Relaxed structures: P42/mnm SnO2(101) on P41212 SiO2(101)

3 cells of SnO2(101) on 2 of SiO2(101), with [010] along [010]; the film is strained by +4.2% and −1.6% in the plane and −0.9% along its normal. The learned potential PET-MAD placed the film on the substrate, for up to three pairs of terminations. DFT then relaxed up to 6 Å on each side of the interface, with the rest of the substrate held and the rest of the film rigid, and the same atoms of each slab alone.

The interface (164 O, 40 Si and 42 Sn atoms), relaxed in r2SCAN+rVV10:
246
Lattice="4.9536 0 0 0 16.9154 0 0 0 51.2" pbc="T T F"
O 3.907 5.023 6.649
O 3.907 13.48 6.649
O 3.921 7.579 7.803
O 3.921 16.037 7.803
Si 4.208 5.911 7.865
Si 4.208 14.369 7.865
O 0.823 5.942 8.405
O 0.823 14.4 8.405
O 2.117 0.856 8.615
O 4.556 1.629 8.615
O 2.117 9.314 8.615
O 4.556 10.087 8.615
Si 1.109 2.041 8.722
Si 1.109 10.499 8.722
Si 3.637 0.254 8.85
Si 3.637 8.712 8.85
O 1.571 3.469 9.067
O 1.571 11.927 9.067
O 3.326 5.465 9.226
O 3.326 13.923 9.226
Si 1.78 5.123 9.359
Si 1.78 13.581 9.359
O 3.789 8.297 10.393
O 3.789 16.755 10.393
O 1.321 5.317 10.884
O 1.321 13.775 10.884
Si 3.987 0.318 11.931
O 3.653 1.9 11.933
Si 3.987 8.776 11.931
O 3.653 10.358 11.933
O 0.569 0.077 12.362
Si 0.964 4.868 12.373
O 0.569 8.535 12.362
Si 0.964 13.326 12.373
O 4.385 4.381 12.466
O 4.385 12.838 12.466
O 1.908 3.646 12.839
O 1.908 12.104 12.839
Si 3.441 3.158 12.932
O 3.046 7.95 12.943
Si 3.441 11.616 12.932
O 3.046 16.408 12.943
O 1.174 6.131 13.352
Si 1.513 7.708 13.377
O 1.174 14.589 13.352
Si 1.513 16.166 13.377
O 3.779 2.687 14.437
O 3.779 11.144 14.437
O 1.302 8.242 14.883
O 1.302 16.699 14.883
Si 3.989 3.22 15.944
Si 3.989 11.678 15.944
O 3.651 4.797 15.968
O 3.651 13.255 15.968
O 0.569 2.978 16.377
Si 0.964 7.77 16.388
O 0.569 11.436 16.377
Si 0.964 16.227 16.388
O 4.385 7.282 16.481
O 4.385 15.74 16.481
Si 3.441 6.06 16.947
O 1.908 6.547 16.854
Si 3.441 14.517 16.947
O 1.908 15.005 16.854
O 3.046 2.393 16.958
O 3.046 10.851 16.958
O 1.174 0.575 17.367
Si 1.513 2.152 17.392
O 1.174 9.033 17.367
Si 1.513 10.61 17.392
O 3.779 5.588 18.452
O 3.779 14.046 18.452
O 1.302 2.685 18.898
O 1.302 11.143 18.898
Si 3.989 6.121 19.959
O 3.651 7.698 19.983
Si 3.989 14.579 19.959
O 3.651 16.156 19.983
Si 0.964 2.213 20.403
O 0.569 5.88 20.392
Si 0.964 10.671 20.403
O 0.569 14.337 20.392
O 4.385 1.726 20.496
O 4.385 10.183 20.496
O 1.908 0.991 20.869
O 1.908 9.449 20.869
Si 3.441 0.503 20.962
O 3.046 5.295 20.973
Si 3.441 8.961 20.962
O 3.046 13.752 20.973
O 1.157 3.481 21.378
O 1.167 11.933 21.373
Si 1.523 5.05 21.462
Si 1.515 13.505 21.45
O 3.727 0.012 22.422
O 3.837 8.489 22.41
O 1.388 13.853 23.04
O 1.491 5.397 23.069
Si 4.207 0.27 23.916
Si 4.274 8.657 23.935
O 0.774 16.652 23.896
O 0.878 8.271 23.991
O 4.013 1.827 24.309
O 3.959 10.166 24.417
Si 1.323 4.927 24.626
Si 1.307 13.348 24.591
O 3.359 7.554 24.678
O 4.857 4.217 24.772
O 3.245 16.261 24.793
O 4.88 12.581 24.881
O 2.376 12.215 25.011
O 2.375 3.799 25.194
Si 1.851 7.792 25.196
Si 1.683 16.272 25.182
Si 3.856 3.085 25.302
Si 3.779 11.488 25.321
O 1.327 6.261 25.623
O 1.464 14.671 25.567
O 1.275 0.462 26.256
O 1.771 8.972 26.264
O 4.047 2.588 26.869
O 3.883 11.039 26.919
O 3.686 5.335 27.231
O 4.314 8.18 27.277
O 4.241 13.77 27.262
O 3.659 16.644 27.38
Sn 0.286 0.775 27.927
Sn 2.776 9.253 27.93
Sn 0.12 6.553 28.011
Sn 2.81 3.816 28.078
Sn 0.187 12.263 28.107
Sn 2.911 15.005 28.089
O 1.772 2.081 28.684
O 1.15 4.828 28.697
O 1.24 10.542 28.695
O 1.844 13.289 28.733
O 1.784 7.591 28.78
O 1.241 16.037 28.801
O 4.361 0.756 29.839
O 3.728 3.485 29.83
O 3.638 9.196 29.825
O 4.275 6.323 29.889
O 4.229 11.928 29.853
O 3.712 14.766 29.934
Sn 2.75 1.832 30.578
Sn 0.292 4.676 30.618
Sn 2.735 7.491 30.603
Sn 0.278 10.278 30.582
Sn 2.718 13.123 30.638
Sn 0.288 15.966 30.622
O 1.825 0.189 31.39
O 1.24 3.011 31.387
O 1.809 5.819 31.396
O 1.208 8.641 31.391
O 1.774 11.464 31.399
O 1.217 14.286 31.407
O 3.714 1.684 32.424
O 4.261 4.502 32.423
O 3.714 7.323 32.424
O 4.261 10.141 32.423
O 3.714 12.961 32.424
O 4.261 15.779 32.423
Sn 2.75 0.055 33.231
Sn 0.273 2.875 33.23
Sn 2.75 5.694 33.231
Sn 0.273 8.514 33.23
Sn 2.75 11.332 33.231
Sn 0.273 14.152 33.23
O 1.238 1.246 34.037
O 1.784 4.066 34.038
O 1.238 6.885 34.037
O 1.784 9.704 34.038
O 1.238 12.523 34.037
O 1.784 15.343 34.038
O 4.261 2.739 35.055
O 3.714 5.56 35.056
O 4.261 8.378 35.055
O 3.714 11.198 35.056
O 4.261 14.016 35.055
O 3.714 16.837 35.056
Sn 0.273 1.113 35.862
Sn 2.75 3.931 35.863
Sn 0.273 6.751 35.862
Sn 2.75 9.57 35.863
Sn 0.273 12.389 35.862
Sn 2.75 15.208 35.863
O 1.784 2.303 36.67
O 1.238 5.122 36.669
O 1.784 7.941 36.67
O 1.238 10.76 36.669
O 1.784 13.58 36.67
O 1.238 16.399 36.669
O 4.261 0.977 37.686
O 3.714 3.797 37.688
O 4.261 6.615 37.686
O 3.714 9.435 37.688
O 4.261 12.254 37.686
O 3.714 15.074 37.688
Sn 2.75 2.168 38.495
Sn 0.273 4.988 38.494
Sn 2.75 7.807 38.495
Sn 0.273 10.627 38.494
Sn 2.75 13.445 38.495
Sn 0.273 16.265 38.494
O 1.784 0.54 39.302
O 1.238 3.359 39.301
O 1.784 6.178 39.302
O 1.238 8.998 39.301
O 1.784 11.817 39.302
O 1.238 14.636 39.301
O 3.7 2.035 40.325
O 4.277 4.854 40.325
O 3.7 7.674 40.325
O 4.277 10.493 40.325
O 3.7 13.312 40.325
O 4.277 16.131 40.325
Sn 2.781 0.381 41.127
Sn 0.243 3.201 41.127
Sn 2.781 6.02 41.127
Sn 0.243 8.839 41.127
Sn 2.781 11.658 41.127
Sn 0.243 14.478 41.127
O 1.22 1.536 41.825
O 1.804 4.355 41.827
O 1.22 7.174 41.825
O 1.804 9.994 41.827
O 1.22 12.813 41.825
O 1.804 15.632 41.827
O 3.685 0.202 43.028
O 4.292 3.018 43.027
O 3.685 5.84 43.028
O 4.292 8.656 43.027
O 3.685 11.478 43.028
O 4.292 14.295 43.027
Sn 0.458 1.326 43.694
Sn 2.569 4.146 43.696
Sn 0.458 6.965 43.694
Sn 2.569 9.784 43.696
Sn 0.458 12.603 43.694
Sn 2.569 15.423 43.696
O 1.844 2.527 44.541
O 1.179 5.344 44.537
O 1.844 8.165 44.541
O 1.179 10.982 44.537
O 1.844 13.804 44.541
O 1.179 16.621 44.537

The strained slab of P42/mnm SnO2(101) alone (84 O and 42 Sn atoms), relaxed in r2SCAN+rVV10:
126
Lattice="4.9536 0 0 0 16.9154 0 0 0 30.72" pbc="T T F"
O 4.314 2.506 6.69
O 3.66 5.326 6.69
O 4.314 8.145 6.689
O 3.66 10.964 6.69
O 4.314 13.782 6.689
O 3.661 16.602 6.69
Sn 0.09 0.89 7.532
Sn 2.932 3.71 7.531
Sn 0.089 6.529 7.532
Sn 2.932 9.348 7.531
Sn 0.09 12.167 7.532
Sn 2.932 14.986 7.532
O 1.815 2.021 8.198
O 1.207 4.84 8.198
O 1.814 7.66 8.198
O 1.207 10.479 8.198
O 1.815 13.297 8.198
O 1.207 16.116 8.198
O 4.279 0.69 9.395
O 3.697 3.509 9.394
O 4.279 6.328 9.394
O 3.696 9.148 9.394
O 4.279 11.967 9.394
O 3.697 14.786 9.394
Sn 2.72 1.841 10.1
Sn 0.302 4.66 10.1
Sn 2.72 7.48 10.1
Sn 0.302 10.299 10.1
Sn 2.72 13.118 10.1
Sn 0.302 15.937 10.1
O 1.798 0.185 10.896
O 1.223 3.004 10.896
O 1.799 5.823 10.896
O 1.224 8.643 10.896
O 1.798 11.461 10.896
O 1.223 14.281 10.896
O 3.713 1.685 11.923
O 4.26 4.503 11.921
O 3.713 7.323 11.923
O 4.26 10.141 11.921
O 3.713 12.962 11.923
O 4.26 15.78 11.921
Sn 2.75 0.056 12.73
Sn 0.272 2.876 12.729
Sn 2.75 5.695 12.73
Sn 0.272 8.515 12.729
Sn 2.75 11.333 12.73
Sn 0.272 14.153 12.729
O 1.238 1.247 13.536
O 1.783 4.066 13.537
O 1.238 6.885 13.536
O 1.783 9.705 13.537
O 1.238 12.524 13.536
O 1.783 15.343 13.537
O 4.26 2.74 14.553
O 3.713 5.561 14.555
O 4.26 8.379 14.553
O 3.713 11.199 14.555
O 4.26 14.017 14.553
O 3.713 16.837 14.555
Sn 0.272 1.113 15.361
Sn 2.75 3.932 15.361
Sn 0.272 6.752 15.361
Sn 2.75 9.57 15.361
Sn 0.272 12.39 15.361
Sn 2.75 15.209 15.361
O 1.783 2.304 16.169
O 1.238 5.123 16.167
O 1.783 7.942 16.169
O 1.238 10.761 16.167
O 1.783 13.581 16.169
O 1.238 16.399 16.167
O 4.26 0.977 17.185
O 3.713 3.798 17.186
O 4.26 6.616 17.185
O 3.713 9.436 17.186
O 4.26 12.254 17.185
O 3.713 15.075 17.186
Sn 2.75 2.169 17.993
Sn 0.272 4.989 17.992
Sn 2.75 7.807 17.993
Sn 0.272 10.627 17.992
Sn 2.75 13.446 17.993
Sn 0.272 16.266 17.992
O 1.783 0.541 18.8
O 1.238 3.36 18.799
O 1.783 6.179 18.8
O 1.238 8.998 18.799
O 1.783 11.818 18.8
O 1.238 14.637 18.799
O 3.699 2.036 19.824
O 4.276 4.855 19.823
O 3.699 7.674 19.824
O 4.276 10.494 19.823
O 3.699 13.313 19.824
O 4.276 16.132 19.823
Sn 2.78 0.382 20.625
Sn 0.243 3.202 20.625
Sn 2.78 6.021 20.625
Sn 0.243 8.84 20.625
Sn 2.78 11.659 20.625
Sn 0.243 14.479 20.625
O 1.22 1.537 21.323
O 1.804 4.356 21.326
O 1.22 7.175 21.323
O 1.804 9.994 21.326
O 1.22 12.814 21.323
O 1.804 15.633 21.326
O 3.685 0.202 22.526
O 4.291 3.019 22.525
O 3.685 5.841 22.526
O 4.291 8.657 22.525
O 3.685 11.479 22.526
O 4.291 14.296 22.525
Sn 0.457 1.327 23.192
Sn 2.569 4.146 23.194
Sn 0.457 6.965 23.192
Sn 2.569 9.785 23.194
Sn 0.457 12.604 23.192
Sn 2.569 15.423 23.194
O 1.843 2.528 24.04
O 1.178 5.345 24.036
O 1.843 8.166 24.04
O 1.178 10.983 24.036
O 1.843 13.805 24.04
O 1.178 16.622 24.036
